Relaxed point defects in TaW2Mo (P1)

Each is one defect in a periodic cell, named by the atoms that it adds and removes. Nearby atoms may have rearranged, and its site needn't be the most stable one. Unless it was free, the lattice is the bulk crystal's, which may come from another functional.

Cu in place of one Ta atom (CuMo15Ta14W30), relaxed in r2SCAN:
60
Lattice="1.5858 7.9779 -4.8006 7.9778 -4.7806 -4.7941 -12.7527 -6.3859 0.0006" pbc="T T T"
Mo -1.597 -4.768 -7.968
W -4.761 -1.6 -7.968
W -1.622 -1.592 -7.977
W 1.592 -1.598 -7.96
W 4.778 -1.599 -7.963
W 1.591 1.607 -7.967
Mo 4.77 1.611 -7.972
W 7.978 1.61 -7.96
Mo -3.194 0.007 -6.468
Mo -3.208 -6.376 -6.419
Mo -6.374 -3.208 -6.416
W -3.195 -3.201 -6.432
Mo 0.013 -3.201 -6.412
W 3.192 -3.197 -6.426
W -6.362 0.01 -6.432
W 0.005 0.013 -6.429
Mo 3.192 0.007 -6.426
W 6.407 0.003 -6.415
Mo 0.003 3.189 -6.402
W 3.175 3.182 -6.424
W -4.782 -11.133 -4.798
Cu -4.783 -7.98 -4.782
Ta -1.627 -7.972 -4.795
W -4.775 -4.82 -4.791
Ta -1.6 -4.796 -4.79
W 1.598 -4.783 -4.794
Ta 4.789 -4.776 -4.802
Ta -7.975 -1.595 -4.799
Ta -4.78 -1.603 -4.814
Ta -1.592 -1.595 -4.804
Ta 1.611 -1.588 -4.801
Ta 4.818 -1.59 -4.798
Ta -7.994 1.597 -4.8
W -4.795 1.594 -4.803
Ta -1.601 1.593 -4.798
W 1.598 1.6 -4.792
Ta 4.791 1.589 -4.8
Ta -1.606 4.791 -4.794
Ta 1.591 4.803 -4.795
W -6.348 -6.381 -3.178
Mo -3.2 -6.38 -3.17
W -9.585 -3.203 -3.167
W -6.373 -3.209 -3.162
W -3.198 -3.207 -3.173
W 0.013 -3.197 -3.16
W 3.194 -3.197 -3.175
W -6.371 0.006 -3.174
Mo -3.2 0.003 -3.19
W 0.012 0.016 -3.168
Mo 3.196 0.006 -3.175
W 0.003 3.185 -3.127
W -11.188 -4.792 -1.62
Mo -7.978 -4.791 -1.615
W -4.792 -4.805 -1.629
W -7.975 -1.587 -1.623
Mo -4.791 -1.59 -1.632
W -1.583 -1.577 -1.625
Mo 1.595 -1.58 -1.629
Mo -1.581 1.595 -1.623
Ta -6.386 -3.19 -0.006

Cu in place of one W atom (CuMo15Ta15W29), relaxed in r2SCAN:
60
Lattice="1.5858 7.9779 -4.8006 7.9778 -4.7806 -4.7941 -12.7527 -6.3859 0.0006" pbc="T T T"
W -3.18 -3.179 -9.59
Mo -1.598 -4.747 -7.958
W -4.745 -1.602 -7.957
W 1.595 -1.602 -7.95
W 4.774 -1.6 -7.97
W 1.602 1.605 -7.966
Mo 4.781 1.608 -7.966
W 7.985 1.615 -7.969
Cu -1.607 -1.608 -7.919
Mo -3.189 -6.38 -6.412
Mo -6.369 -3.196 -6.419
W -3.201 -3.209 -6.427
Mo 0.024 -3.203 -6.411
W 3.193 -3.196 -6.421
W -6.367 0.015 -6.429
Mo -3.202 0.022 -6.425
W 0.017 0.017 -6.434
Mo 3.187 0.017 -6.421
W 6.389 0.022 -6.428
Mo 0.006 3.188 -6.42
W 3.181 3.186 -6.423
Ta -4.753 -7.994 -4.785
Ta -1.604 -7.987 -4.778
Ta 1.6 -7.966 -4.795
Ta -7.972 -4.783 -4.794
W -4.781 -4.792 -4.792
Ta -1.592 -4.789 -4.798
W 1.605 -4.783 -4.789
Ta 4.798 -4.784 -4.794
Ta -7.973 -1.58 -4.798
Ta -4.774 -1.591 -4.807
Ta -1.592 -1.595 -4.842
Ta 1.603 -1.586 -4.806
Ta 4.801 -1.589 -4.798
Ta -8 1.614 -4.782
W -4.792 1.6 -4.794
Ta -1.598 1.59 -4.804
W 1.598 1.606 -4.791
Ta -1.599 4.79 -4.805
Ta 1.598 4.804 -4.802
W -6.356 -6.375 -3.169
Mo -3.187 -6.381 -3.16
W -9.571 -3.188 -3.167
W -6.366 -3.198 -3.164
W -3.191 -3.204 -3.179
W 0.016 -3.193 -3.167
W 3.198 -3.193 -3.169
W -6.371 0.013 -3.171
Mo -3.191 0.005 -3.175
W 0.01 0.011 -3.179
Mo 3.19 0.012 -3.166
W 0.004 3.186 -3.164
W -11.167 -4.803 -1.629
Mo -7.969 -4.793 -1.611
W -4.79 -4.796 -1.624
W -7.958 -1.584 -1.629
Mo -4.784 -1.585 -1.63
W -1.583 -1.586 -1.646
Mo 1.594 -1.577 -1.623
Mo -1.581 1.588 -1.619

Cu in place of one Mo atom (CuMo14Ta15W30), relaxed in r2SCAN:
60
Lattice="1.5858 7.9779 -4.8006 7.9778 -4.7806 -4.7941 -12.7527 -6.3859 0.0006" pbc="T T T"
Mo -1.595 -4.764 -7.961
W -4.769 -1.599 -7.967
W -1.603 -1.587 -7.96
W 1.602 -1.597 -7.96
W 4.78 -1.603 -7.974
W 1.593 1.609 -7.959
Mo 4.771 1.608 -7.968
W 7.98 1.614 -7.967
Mo -3.192 -6.368 -6.422
Mo -6.372 -3.192 -6.425
W -3.191 -3.206 -6.417
Mo 0.014 -3.19 -6.42
W 3.19 -3.197 -6.426
W -6.367 0.013 -6.424
Mo -3.201 0 -6.424
W 0.015 0.016 -6.43
Mo 3.189 0.014 -6.421
W 6.396 0.014 -6.421
Mo 0.015 3.191 -6.416
W 3.18 3.185 -6.422
W -4.772 -11.156 -4.793
Ta -4.753 -7.952 -4.787
Ta -1.603 -7.954 -4.778
Ta 1.597 -7.963 -4.793
Ta -7.962 -4.789 -4.798
W -4.774 -4.791 -4.788
Ta -1.61 -4.803 -4.78
W 1.597 -4.779 -4.792
Ta 4.788 -4.784 -4.8
Ta -7.972 -1.589 -4.797
Ta -4.78 -1.602 -4.797
Ta -1.592 -1.596 -4.798
Ta 1.609 -1.591 -4.796
Ta 4.801 -1.59 -4.797
Ta -7.977 1.604 -4.801
W -4.782 1.596 -4.8
Ta -1.598 1.594 -4.842
W 1.596 1.599 -4.799
Ta -1.601 4.787 -4.803
Ta 1.6 4.801 -4.797
W -6.333 -6.37 -3.164
W -9.569 -3.2 -3.169
W -6.364 -3.2 -3.161
W -3.192 -3.229 -3.163
W 0.014 -3.201 -3.162
W 3.189 -3.194 -3.17
W -6.369 0.009 -3.171
Mo -3.19 -0.001 -3.177
W 0.015 0.014 -3.176
Mo 3.2 0.013 -3.168
W 0.006 3.181 -3.168
Cu -3.197 -6.367 -3.132
W -11.166 -4.79 -1.622
Mo -7.956 -4.794 -1.625
W -4.793 -4.793 -1.625
W -7.97 -1.582 -1.62
Mo -4.789 -1.588 -1.626
W -1.58 -1.581 -1.626
Mo 1.595 -1.581 -1.623
Mo -1.589 1.587 -1.643
